Relaxed crystal structures

CdP2O6 (Pbca), relaxed in r2SCAN+rVV10:
{"group": "Pbca", "cell": {"a": 7.001, "b": 9.536, "c": 13.648}, "sites": [["Cd", "8c", 0.0526, 0.0079, 0.2058], ["P", "8c", 0.0827, 0.6979, 0.096], ["P", "8c", 0.1844, 0.7097, 0.8936], ["O", "8c", 0.0113, 0.7062, 0.3725], ["O", "8c", 0.1361, 0.6519, 0.5999], ["O", "8c", 0.1397, 0.5981, 0.1762], ["O", "8c", 0.1448, 0.1827, 0.4127], ["O", "8c", 0.1581, 0.6302, 0.9963], ["O", "8c", 0.2458, 0.6, 0.821]]}

CdP4 (P21/c), relaxed in r2SCAN+rVV10:
{"group": "P2_1/c", "cell": {"a": 5.259, "b": 5.152, "c": 7.633, "beta": 99.42}, "sites": [["Cd", "2a", 0, 0, 0], ["P", "4e", 0.2611, 0.2907, 0.2524], ["P", "4e", 0.6018, 0.1037, 0.4004]]}

CdPO3 (R-3), relaxed in r2SCAN+rVV10:
{"group": "R-3", "cell": {"a": 5.294, "c": 16.166}, "sites": [["Cd", "6c", 0, 0, 0.3454], ["P", "6c", 0, 0, 0.0648], ["O", "18f", 0.2911, 0.0125, 0.0857]]}

CdTe (P-3m1), relaxed in r2SCAN+rVV10:
{"group": "P-3m1", "cell": {"a": 4.623, "c": 7.266}, "sites": [["Cd", "2d", "1/3", "2/3", 0.8573], ["Te", "2d", "1/3", "2/3", 0.2721]]}

Cd2Si7P7Te2 (P-3), relaxed in r2SCAN+rVV10:
{"group": "P-3", "cell": {"a": 9.283, "c": 23.189}, "sites": [["Cd", "2d", "1/3", "2/3", 0.9538], ["Cd", "6g", 0.8347, 0.6684, 0.9558], ["Te", "2d", "1/3", "2/3", 0.0823], ["Te", "6g", 0.8346, 0.6678, 0.0857], ["P", "2d", "1/3", "2/3", 0.2408], ["P", "6g", 0.4769, 0.0946, 0.2389], ["P", "6g", 0.1902, 0.2388, 0.2389], ["P", "2d", "1/3", "2/3", 0.4277], ["P", "6g", 0.476, 0.0957, 0.4276], ["P", "6g", 0.1898, 0.2375, 0.4275], ["Si", "2d", "2/3", "1/3", 0.282], ["Si", "6g", 0.8097, 0.7614, 0.282], ["Si", "6g", 0.5245, 0.9052, 0.283], ["Si", "2d", "2/3", "1/3", 0.3841], ["Si", "6g", 0.8096, 0.7617, 0.384], ["Si", "6g", 0.5242, 0.9051, 0.3847]]}

CdSi4P4Te (P21/m), relaxed in r2SCAN+rVV10:
{"group": "P2_1/m", "cell": {"a": 6.099, "b": 6.998, "c": 22.523, "beta": 92.55}, "sites": [["Cd", "4f", 0.7507, 0.0001, 0.0049], ["Te", "2e", 0.0278, 0.75, 0.0773], ["Te", "2e", 0.4974, 0.25, 0.0775], ["P", "2e", 0.7918, 0.25, 0.2315], ["P", "2e", 0.7887, 0.75, 0.2314], ["P", "4f", 0.29, 0.0002, 0.2309], ["Si", "2e", 0.1314, 0.25, 0.276], ["Si", "2e", 0.13, 0.75, 0.2755], ["Si", "4f", 0.6298, 0.0004, 0.2758], ["Si", "2e", 0.1481, 0.25, 0.381], ["Si", "2e", 0.1474, 0.75, 0.3806], ["Si", "4f", 0.6473, 0.0003, 0.3808], ["P", "2e", 0.8222, 0.25, 0.4254], ["P", "2e", 0.822, 0.75, 0.4252], ["P", "4f", 0.322, -0.0004, 0.4254]]}

CdP8Te (Pc), relaxed in r2SCAN+rVV10:
{"group": "Pn", "cell": {"a": 4.501, "b": 32.134, "c": 6.587, "beta": 90.02}, "sites": [["Cd", "2a", 0.0018, 0.0409, -0.0725], ["Te", "2a", 0.5018, 0.0331, 0.186], ["Cd", "2a", 0.5, 0.0901, 0.5], ["Te", "2a", 0.0002, 0.1152, 0.7097], ["P", "2a", 0.1108, 0.2177, 0.0207], ["P", "2a", 0.1091, 0.2187, 0.5201], ["P", "2a", 0.4371, 0.2168, 0.2714], ["P", "2a", 0.438, 0.217, 0.7698], ["P", "2a", -0.0599, 0.2835, 0.0203], ["P", "2a", -0.0615, 0.2844, 0.5208], ["P", "2a", 0.6124, 0.2825, 0.27], ["P", "2a", 0.6111, 0.2828, 0.771], ["P", "2a", 0.1487, 0.3839, 0.2705], ["P", "2a", 0.1488, 0.3839, 0.7707], ["P", "2a", 0.4767, 0.3838, 0.0207], ["P", "2a", 0.4764, 0.3838, 0.5206], ["P", "2a", -0.0231, 0.4497, 0.2707], ["P", "2a", -0.023, 0.4497, 0.7706], ["P", "2a", 0.6492, 0.4496, 0.0206], ["P", "2a", 0.6491, 0.4496, 0.5206]]}

CdP8Te (P2), relaxed in r2SCAN+rVV10:
{"group": "P2", "cell": {"a": 4.504, "b": 6.589, "c": 39.688, "beta": 89.43}, "sites": [["Cd", "1c", 0.5, 0.442, 0], ["Te", "1a", 0, 0.7006, 0], ["Cd", "2e", 0.9943, 0.9339, 0.0601], ["Te", "2e", 0.4945, 0.1935, 0.0578], ["Cd", "2e", 0.4886, 0.5088, 0.1037], ["Te", "2e", 0.987, 0.7247, 0.1214], ["P", "2e", 0.0834, 0.0472, 0.2039], ["P", "2e", 0.0809, 0.5469, 0.205], ["P", "2e", 0.409, 0.2982, 0.2033], ["P", "2e", 0.4104, 0.7962, 0.2035], ["P", "2e", 0.9079, 0.0469, 0.2572], ["P", "2e", 0.9059, 0.5473, 0.2582], ["P", "2e", 0.5803, 0.2966, 0.2565], ["P", "2e", 0.579, 0.7978, 0.2568], ["P", "2e", 0.1123, 0.2971, 0.3386], ["P", "2e", 0.1124, 0.7974, 0.3385], ["P", "2e", 0.4401, 0.0473, 0.3386], ["P", "2e", 0.4398, 0.5472, 0.3386], ["P", "2e", 0.9356, 0.2973, 0.3918], ["P", "2e", 0.9357, 0.7972, 0.3918], ["P", "2e", 0.6081, 0.0472, 0.3918], ["P", "2e", 0.6081, 0.5473, 0.3918], ["P", "2e", 0.0886, 0.0472, 0.4734], ["P", "2e", 0.0886, 0.5472, 0.4734], ["P", "2e", 0.4162, 0.2972, 0.4734], ["P", "2e", 0.4162, 0.7972, 0.4734]]}

CdP8Te (P2), relaxed in r2SCAN:
{"group": "P2", "cell": {"a": 4.574, "b": 6.592, "c": 40.973, "beta": 90.26}, "sites": [["Cd", "1c", 0.5, 0.442, 0], ["Te", "1a", 0, 0.6986, 0], ["Cd", "2e", 1.0025, 0.9335, 0.0589], ["Te", "2e", 0.5022, 0.1905, 0.0561], ["Cd", "2e", 0.5023, 0.511, 0.1001], ["Te", "2e", 1.0032, 0.7185, 0.1182], ["P", "2e", 0.0647, 0.0234, 0.2055], ["P", "2e", 0.0637, 0.5232, 0.2059], ["P", "2e", 0.3854, 0.2738, 0.2053], ["P", "2e", 0.3865, 0.773, 0.2052], ["P", "2e", 0.8898, 0.023, 0.2568], ["P", "2e", 0.8889, 0.5237, 0.2572], ["P", "2e", 0.5681, 0.2731, 0.2564], ["P", "2e", 0.5667, 0.7736, 0.2565], ["P", "2e", 0.1045, 0.2732, 0.3398], ["P", "2e", 0.1045, 0.7733, 0.3398], ["P", "2e", 0.4265, 0.0233, 0.3399], ["P", "2e", 0.4265, 0.5233, 0.3399], ["P", "2e", 0.9287, 0.2733, 0.3911], ["P", "2e", 0.9288, 0.7733, 0.3911], ["P", "2e", 0.6068, 0.0233, 0.3911], ["P", "2e", 0.6068, 0.5233, 0.3911], ["P", "2e", 0.0881, 0.0233, 0.4744], ["P", "2e", 0.0881, 0.5233, 0.4744], ["P", "2e", 0.4101, 0.2733, 0.4744], ["P", "2e", 0.4101, 0.7733, 0.4744]]}

CdP8Te (Pc), relaxed in r2SCAN+rVV10:
{"group": "Pn", "cell": {"a": 4.506, "b": 62.707, "c": 6.59, "beta": 90.01}, "sites": [["Cd", "2a", 0, 0.0191, 0.9317], ["Te", "2a", 0.5001, 0.0179, 0.1868], ["Cd", "2a", 0.5, 0.0544, 0.432], ["Te", "2a", 0.0001, 0.056, 0.6885], ["Cd", "2a", 0, 0.0939, 0.9253], ["Te", "2a", 0.5, 0.0913, 0.1834], ["Cd", "2a", 0.4983, 0.1204, 0.4984], ["Te", "2a", -0.0017, 0.1323, 0.7113], ["P", "2a", 0.1057, 0.1847, 0.0276], ["P", "2a", 0.1037, 0.1853, 0.5272], ["P", "2a", 0.4314, 0.1843, 0.2785], ["P", "2a", 0.4325, 0.1844, 0.7767], ["P", "2a", 0.9348, 0.2184, 0.0273], ["P", "2a", 0.933, 0.219, 0.5277], ["P", "2a", 0.6073, 0.218, 0.277], ["P", "2a", 0.606, 0.2181, 0.7781], ["P", "2a", 0.1477, 0.2699, 0.2775], ["P", "2a", 0.1478, 0.2699, 0.7777], ["P", "2a", 0.4753, 0.27, 0.0277], ["P", "2a", 0.475, 0.2699, 0.5276], ["P", "2a", 0.9754, 0.3036, 0.2777], ["P", "2a", 0.9755, 0.3036, 0.7776], ["P", "2a", 0.648, 0.3036, 0.0276], ["P", "2a", 0.6479, 0.3036, 0.5276], ["P", "2a", 0.1131, 0.3553, 0.0276], ["P", "2a", 0.1131, 0.3553, 0.5276], ["P", "2a", 0.4406, 0.3551, 0.2776], ["P", "2a", 0.4406, 0.3551, 0.7776], ["P", "2a", 0.9406, 0.389, 0.0276], ["P", "2a", 0.9406, 0.389, 0.5276], ["P", "2a", 0.6131, 0.3888, 0.2776], ["P", "2a", 0.6131, 0.3888, 0.7776], ["P", "2a", 0.1424, 0.4405, 0.2776], ["P", "2a", 0.1424, 0.4405, 0.7776], ["P", "2a", 0.4699, 0.4405, 0.0277], ["P", "2a", 0.4699, 0.4405, 0.5277], ["P", "2a", 0.9701, 0.4742, 0.2777], ["P", "2a", 0.9701, 0.4742, 0.7777], ["P", "2a", 0.6426, 0.4742, 0.0276], ["P", "2a", 0.6426, 0.4742, 0.5276]]}
